Relaxed structures from a DFT study of interstitial H near the interface of amorphous HfO2 on amorphous InGaZnO4

They can include metastable forms and reference structures, such as a clean host or a free molecule. Learned potentials proposed many of the starting structures, and made any amorphous part.

A periodic cell (Ga40HHf80In40O320Zn40, charge -1), relaxed in HSE06:
521
Lattice="11 11 0 -11 11 0 0 0 26.3517" pbc="T T T"
O 7.933 12.083 0.044
O -4.944 8.427 0.119
O 6.065 8.421 0.085
O -3.08 12.097 0.056
In -9.285 9.347 0.232
In 1.717 9.326 0.248
O 4.351 5.739 0.426
O 4.334 16.759 0.441
O -5.794 11.095 0.483
O 5.197 11.106 0.483
Ga 0.834 4.327 0.719
O -7.576 8.308 0.671
O 3.433 8.291 0.663
Ga 0.832 15.337 0.718
In -1.383 2.079 0.945
O -0.635 5.591 0.862
In -1.396 13.101 0.942
O -0.621 16.622 0.864
Zn -5.765 13.036 1.019
Zn 5.223 13.04 1.032
O 0.185 7.962 1.134
O 0.188 18.991 1.113
O -3.329 9.802 1.515
O 7.672 9.789 1.49
Zn -4.041 7.458 1.578
Zn 6.974 7.49 1.577
O -3.822 5.395 1.686
O -3.819 16.418 1.676
In -6.151 9.568 1.818
In 4.844 9.569 1.802
In -1.304 9.514 1.883
O -10.247 10.298 1.858
O 0.739 10.285 1.862
In -9.105 12.031 1.938
In 1.884 12.029 1.922
In -1.294 20.553 1.881
O 0.732 2.815 1.98
O 1.83 5.359 1.969
Zn 7.277 11.601 2.038
O 0.733 13.818 1.972
O 1.822 16.36 1.982
Zn -3.722 11.605 2.069
Ga -2.006 5.487 2.214
In 3.635 6.602 2.205
O -7.355 13.142 2.213
O 3.635 13.147 2.219
Ga -2.007 16.511 2.208
In 3.616 17.618 2.214
O -2.242 7.426 2.315
O -2.221 18.452 2.302
O -4.382 13.412 2.382
O 6.614 13.405 2.405
Ga 0.633 17.772 2.446
Ga 0.648 6.757 2.469
O -1.762 14.67 2.624
O -1.772 3.643 2.653
O 9.279 11.816 2.657
O -1.738 11.862 2.682
O -5.651 7.742 2.776
O 5.354 7.75 2.765
O -7.788 10.43 2.839
O 3.21 10.438 2.816
Zn 2.95 3.782 2.879
Zn 2.953 14.788 2.888
Zn -4.783 15.207 2.934
Zn 6.207 15.205 2.952
O 1.985 7.819 3.101
O 1.97 18.819 3.11
O 4.506 4.877 3.444
O -5.139 10.833 3.395
O 5.856 10.835 3.361
O 4.503 15.891 3.464
O -0.543 5.91 3.621
Ga -9.368 9.608 3.584
Ga 1.647 9.607 3.567
O -0.545 16.925 3.617
Zn -6.755 11.918 3.722
Zn 4.245 11.922 3.719
In 0.092 3.831 3.807
In 0.101 14.85 3.785
O -0.719 9.259 3.931
Zn -2.815 13.44 3.862
Zn 8.14 13.437 3.887
O -0.682 20.278 3.932
O -9.772 11.589 4.112
O 1.223 11.582 4.099
In -1.902 7.563 4.527
O -3.344 16.984 4.517
In -1.887 18.588 4.511
O 1.988 4.005 4.557
O -3.346 5.948 4.558
In -0.803 11.332 4.604
In 10.199 11.353 4.622
O 1.988 15.002 4.566
In -5.214 7.155 4.737
In 5.783 7.191 4.74
Ga -4.153 10.357 4.843
Ga 6.846 10.372 4.808
O 3.672 6.813 4.908
O 7.29 8.643 4.945
O 3.673 17.828 4.938
O -3.728 8.621 4.976
O -4.217 14.27 5.017
O 6.752 14.26 5.068
O -0.803 2.612 5.2
O -2.817 11.64 5.24
O 8.17 11.667 5.209
O -0.815 13.608 5.151
O -8.949 9.406 5.443
O 2.069 9.408 5.413
O -7.254 12.695 5.4
O 3.737 12.686 5.405
In 3.636 4.819 5.525
In 3.626 15.826 5.54
Ga -3.753 4.789 5.942
Ga -3.744 15.811 5.877
Ga 2.999 7.987 6.105
In -8.983 11.612 6.112
In 2.03 11.575 6.089
Zn -5.56 13.145 6.063
Zn 5.426 13.126 6.109
Ga 3 18.997 6.139
O -5.374 5.612 6.304
O -5.017 11.071 6.316
O 5.958 11.073 6.266
O -5.363 16.609 6.282
O -1.066 18.469 6.445
O -1.109 7.449 6.472
O -0.037 10.702 6.493
O -0.036 21.746 6.516
O 4.761 8.441 6.656
O -6.252 8.46 6.721
Zn 0.387 19.788 6.735
Zn 0.369 8.743 6.768
Ga -0.372 13.995 6.901
Ga -0.381 2.988 6.964
Ga 7.73 11.9 7.087
Ga -3.255 11.951 7.091
O 1.806 7.37 7.333
O 0.109 15.709 7.298
O 0.045 4.717 7.399
Ga 4.894 10.104 7.432
O -2.656 15.865 7.365
O 1.819 18.367 7.374
O 3.287 4.446 7.523
O -2.7 4.822 7.451
Ga -6.105 10.131 7.466
O 3.31 15.458 7.548
Ga -1.194 17.024 7.526
O 1.017 1.908 7.601
Ga -1.276 6.029 7.592
O 0.993 12.883 7.566
Zn -5.435 6.962 7.721
Zn 5.57 6.956 7.716
O -7.834 10.715 7.697
O 3.149 10.664 7.687
O -4.515 13.231 7.688
O -1.814 2.1 7.785
O -1.802 13.148 7.766
O 6.48 13.161 7.75
Zn 1.728 5.545 8.041
O 8.475 10.477 7.959
O -2.534 10.564 8.06
Zn 1.749 16.546 8.075
In -0.597 11.348 8.441
In 10.342 11.3 8.5
O -3.802 7.268 8.683
O 7.17 7.256 8.717
O 0.59 9.482 8.802
O 0.672 20.487 8.778
O 5.822 10.358 8.939
In -3.213 14.469 8.909
In -3.198 3.316 9.015
O -5.221 10.405 9.023
Zn 2.018 13.27 9.118
Zn 2.052 2.228 9.155
Ga 4.189 4.526 9.225
O 4.446 6.421 9.169
Ga 2.371 9.988 9.249
Ga 4.228 15.484 9.242
O 4.538 17.389 9.239
O -0.761 6.605 9.322
In -3.434 9.175 9.264
In 7.577 9.178 9.285
Ga -8.584 9.986 9.251
O -0.654 17.472 9.275
Zn -5.509 12.373 9.444
Zn 5.507 12.274 9.478
O 3.922 13.649 9.534
O -7.052 13.672 9.551
Ga 0.019 19.162 9.901
O 2.366 5.332 10.049
Ga -0.113 8.27 10.022
O -7.322 8.88 9.989
O 3.596 8.878 10.015
O 6.111 15.421 10.006
O -4.904 15.512 9.96
O 2.423 16.355 10.072
O 2.016 11.474 10.204
O -8.821 11.445 10.279
O -3.857 12.994 10.274
O 9.951 11.801 10.442
O -0.977 11.905 10.384
O 7.138 12.834 10.434
O -1.618 19.756 10.378
In -4.64 6.537 10.53
Ga 3.108 7.088 10.473
Ga 3.21 18.092 10.504
O -1.958 3.908 10.613
In 6.274 6.627 10.555
O -1.715 8.98 10.572
O -2.097 15.022 10.659
Ga -1.346 5.63 10.794
Ga -1.428 16.739 10.808
O 1.313 13.771 10.905
O 1.378 2.701 10.952
O 1.363 7.855 11.033
O 1.458 18.824 11.006
O -4.503 8.742 11.076
O 6.436 8.748 11.096
Ga -6.071 9.8 11.117
Ga 4.82 9.704 11.25
O 4.797 11.522 11.164
O -5.955 11.628 11.299
In -2.742 11.701 11.366
Zn 0.579 0.625 11.462
Zn 0.575 11.607 11.536
In 3.301 12.832 11.524
Ga 1.714 4.367 11.611
O -2.805 6.388 11.602
In -7.606 12.824 11.583
Ga 1.692 15.414 11.596
O 4.473 6.685 11.744
In 8.134 11.389 11.666
Zn -4.229 14.43 11.666
O -2.842 17.523 11.698
O -6.419 6.685 11.843
Zn 6.741 14.233 11.762
O 0.034 5.173 11.911
O -0.015 16.218 11.881
O 3.497 3.92 12.149
O 3.462 14.899 12.145
In -2.21 19.632 12.449
In -1.204 3.169 12.486
In -2.402 8.43 12.507
In -1.148 14.262 12.45
O 0.307 9.963 12.577
O 0.524 20.988 12.573
O -6.751 9.375 12.801
Ga 4.412 5.291 12.879
Ga 1.07 8.329 12.92
O 4.115 9.28 12.906
O -3.112 13.197 12.887
Ga 4.469 16.186 12.874
Ga 1.142 19.308 12.886
O -2.905 10.505 12.989
O 7.981 13.111 12.976
O -4.835 15.607 13.115
O -0.136 1.585 13.19
O -0.26 12.582 13.174
O 6.182 15.47 13.164
O -0.592 7.481 13.311
O 6.655 10.778 13.301
O 2.592 12.072 13.311
O -0.529 18.505 13.312
O 2.061 6.765 13.435
O -8.228 12.086 13.409
O 2.061 17.704 13.434
Zn -5.441 8.253 13.522
O 1.244 3.948 13.639
O 1.152 14.927 13.581
Zn -3.236 16.816 13.611
Zn -3.216 5.771 13.669
O -3.739 7.615 13.809
Zn 5.807 9.081 13.867
Zn -0.771 10.731 13.926
Zn 10.369 10.726 13.893
O -1.57 4.614 13.978
O 7.427 7.789 14.003
O -1.593 15.636 13.964
Hf 0.3 5.753 14.108
Zn -7.716 10.334 14.139
Zn 3.165 10.388 14.135
Hf 0.252 16.749 14.103
Hf 1.458 2.149 14.464
Hf 1.384 13.143 14.478
Hf -3.618 12.019 14.611
O 4.297 5.619 14.708
Hf 7.188 12.027 14.718
O 4.28 16.544 14.699
O 1.825 8.9 14.765
O 1.897 19.852 14.758
H 7.674 7.851 14.951
O -5.369 13.309 15.083
Hf 3.097 7.308 15.246
O 8.899 10.979 15.172
O 5.526 13.326 15.182
Hf 3.017 18.161 15.27
O -6.245 8.223 15.362
O -2.097 10.914 15.367
Hf -5.329 15.296 15.377
Hf 5.672 15.299 15.446
O 4.861 8.375 15.484
O -10.38 11.293 15.508
O 0.591 11.349 15.496
O -3.64 5.246 15.647
O -3.633 16.223 15.581
O -4.948 10.872 15.72
O -2.611 13.392 15.702
O 1.723 5.82 15.793
O 8.415 13.46 15.774
O 1.663 16.7 15.815
O -0.74 6.039 15.882
O -8.122 13.639 15.9
O 2.794 13.646 15.889
O 0.02 13.825 15.926
O -0.781 17.041 15.883
O 0.136 2.768 15.971
O 5.978 10.927 15.987
O -7.678 10.756 16.073
O 3.197 10.841 16.057
Hf -1.822 4.329 16.174
Hf -1.805 15.3 16.152
Hf -1.084 1.188 16.484
Hf -1.062 12.174 16.549
Hf -6.492 12.289 16.528
Hf 4.433 12.284 16.622
Hf -9.651 9.745 16.669
Hf 1.309 9.799 16.716
O 7.588 7.928 16.822
Hf -5.138 9.081 16.806
O -3.475 8.06 16.954
O -0.176 8.287 17.145
Hf 5.991 9.155 17.07
O 2.429 18.87 17.15
O -0.172 19.291 17.108
O 2.466 7.942 17.156
O -5.571 15.363 17.331
Hf 0.635 6.444 17.397
O 5.403 15.392 17.383
Hf 0.608 17.441 17.425
Hf 1.734 3.328 17.514
Hf 1.734 14.379 17.509
O -0.117 4.367 17.65
O -0.121 15.381 17.65
O -0.555 10.636 17.796
O 10.258 10.615 17.755
O -2.689 15.643 17.919
O -2.69 4.675 17.957
O -5.887 7.469 17.954
O -5.161 12.519 18.041
O 5.187 7.53 18.07
Hf -1.94 8.78 18.144
O 5.841 12.571 18.107
Hf -1.968 19.738 18.106
Hf -4.252 6.156 18.193
Hf -4.247 17.112 18.164
O -1.679 1.972 18.288
O -1.699 12.989 18.29
O -7.542 13.304 18.298
O 3.449 13.332 18.308
O 7.542 10.108 18.351
O -8.814 10.287 18.366
O 2.179 10.322 18.401
O 2.097 5.163 18.544
O -5.928 9.983 18.519
O -3.072 10.409 18.547
O 4.906 10.081 18.608
O 2.098 16.178 18.556
O 1.002 1.968 18.715
O 0.999 13.035 18.712
Hf -7.459 8.536 19.024
Hf 3.5 8.567 19.048
O -2.869 7.236 19.238
Hf -5.783 14.253 19.154
Hf 5.219 14.285 19.195
O -2.866 18.202 19.208
Hf -1.195 3.77 19.274
O -0.415 6.193 19.309
Hf -1.186 14.762 19.273
O -0.411 17.201 19.307
Hf -1.322 11.421 19.642
Hf 9.818 11.441 19.633
O -5.161 5.347 19.745
O 1.651 7.817 19.716
Hf -4.687 11.287 19.747
Hf 6.271 11.308 19.735
Hf -8.426 11.855 19.709
Hf 2.537 11.88 19.729
O -5.172 16.317 19.71
O 1.674 18.796 19.702
O -1.003 20.106 19.903
O -1.012 9.078 19.965
O -4.17 13.541 20.181
O 6.824 13.573 20.238
Hf 1.359 5.805 20.347
O -6.433 12.297 20.392
O 4.539 12.324 20.421
Hf 1.362 16.794 20.367
O -2.372 4.779 20.516
O -2.389 15.773 20.491
O -7.984 9.949 20.614
O -10.414 11.198 20.645
O 0.514 11.226 20.649
O -1.253 2.194 20.739
O 0.394 4.079 20.716
O -6.745 7.63 20.674
O 4.237 7.65 20.701
O 2.944 9.967 20.667
O 8.143 11.1 20.718
O -1.304 13.213 20.733
O 0.374 15.081 20.731
O -6.822 14.852 20.799
O 4.147 14.878 20.816
Hf -1.745 6.668 20.912
O -2.895 11.189 20.915
Hf -1.753 17.649 20.907
Hf 0.799 20.137 21.034
Hf 0.789 9.171 21.065
O -5.003 9.938 21.444
O -8.715 13.042 21.395
O 2.255 13.052 21.422
O 5.997 9.982 21.471
Hf 4.656 5.751 21.593
Hf 4.647 16.763 21.612
O 0.139 18.065 21.736
Hf -3.472 3.629 21.789
O 0.139 7.051 21.753
Hf -3.469 14.584 21.751
O -3.061 18.839 21.849
Hf 0.397 2.3 21.881
O -3.05 7.836 21.895
Hf 0.354 13.268 21.881
O 2.527 5.939 21.968
O 2.523 16.958 21.983
O -4.521 5.263 22.312
Hf -6.807 9.252 22.261
Hf 4.178 9.254 22.276
Hf 7.912 9.794 22.324
Hf -6.864 13.362 22.326
Hf 4.119 13.369 22.343
O -4.503 16.246 22.279
Hf -3.091 9.791 22.385
O -0.905 20.585 22.531
O 2.076 8.697 22.628
O -0.912 9.576 22.581
O 2.082 19.712 22.596
O -2.096 5.584 22.847
O -2.077 16.606 22.826
O -6.954 11.254 22.854
O 4.034 11.26 22.865
O -4.823 13.463 22.898
O 6.169 13.481 22.925
O -5.926 7.421 23.105
O 5.09 7.416 23.102
O -2.233 2.873 23.212
O 4.143 4.309 23.213
O -2.242 13.878 23.211
O 4.129 15.317 23.233
O 0.602 0.851 23.448
Hf 1.524 6.963 23.432
Hf 1.524 17.991 23.445
O 0.426 3.429 23.542
O 0.588 11.843 23.462
O 0.409 14.416 23.538
Hf -3.767 6.756 23.584
Hf -3.767 17.755 23.559
O 8.517 11.146 23.949
O -2.483 11.132 24.01
O -3.768 8.806 24.108
O 7.266 8.808 24.065
Hf -1.316 4.426 24.338
Hf 10.398 10.431 24.343
O -7.743 13.141 24.306
O 3.25 13.138 24.323
Hf -1.319 15.434 24.327
Hf -0.599 10.426 24.384
O -7.035 9.301 24.513
O 3.977 9.295 24.509
Hf 7.371 12.984 24.543
O 0.08 6.035 24.581
O -4.872 11.349 24.593
O 6.129 11.344 24.595
Hf -3.639 12.996 24.552
O 0.079 17.045 24.569
O 2.944 6.355 24.688
O 2.935 17.38 24.701
O -5.124 5.89 24.914
O 0.614 8.645 24.906
Hf -6.865 11.269 24.88
Hf 4.131 11.267 24.889
O -5.114 16.878 24.891
O 0.62 19.652 24.878
Hf 1.2 2.064 25.006
Hf 1.191 13.078 25.003
Hf 3.963 4.368 25.176
O -2.508 6.41 25.234
Hf 3.96 15.383 25.195
O -2.504 17.411 25.217
Hf 4.567 7.435 25.317
Hf -6.438 7.452 25.331
O -2.836 3.667 25.491
O -2.833 14.676 25.492
Hf -3.723 10.046 25.792
Hf 7.284 10.03 25.763
O -5.487 14.114 25.779
O 5.499 14.131 25.809
Hf -0.847 18.303 25.841
O -1.696 20.268 25.847
O -0.178 0.772 25.913
O -0.309 3.307 25.935
Hf -0.844 7.288 25.855
O -1.7 9.259 25.886
O -0.181 11.796 25.935
O -0.315 14.331 25.932
O 2.216 3.707 26.001
O 2.211 14.719 26.001
O -8.607 11.401 26.129
O 2.386 11.381 26.133
Zn -4.225 15.797 26.249
Zn -4.228 4.782 26.254
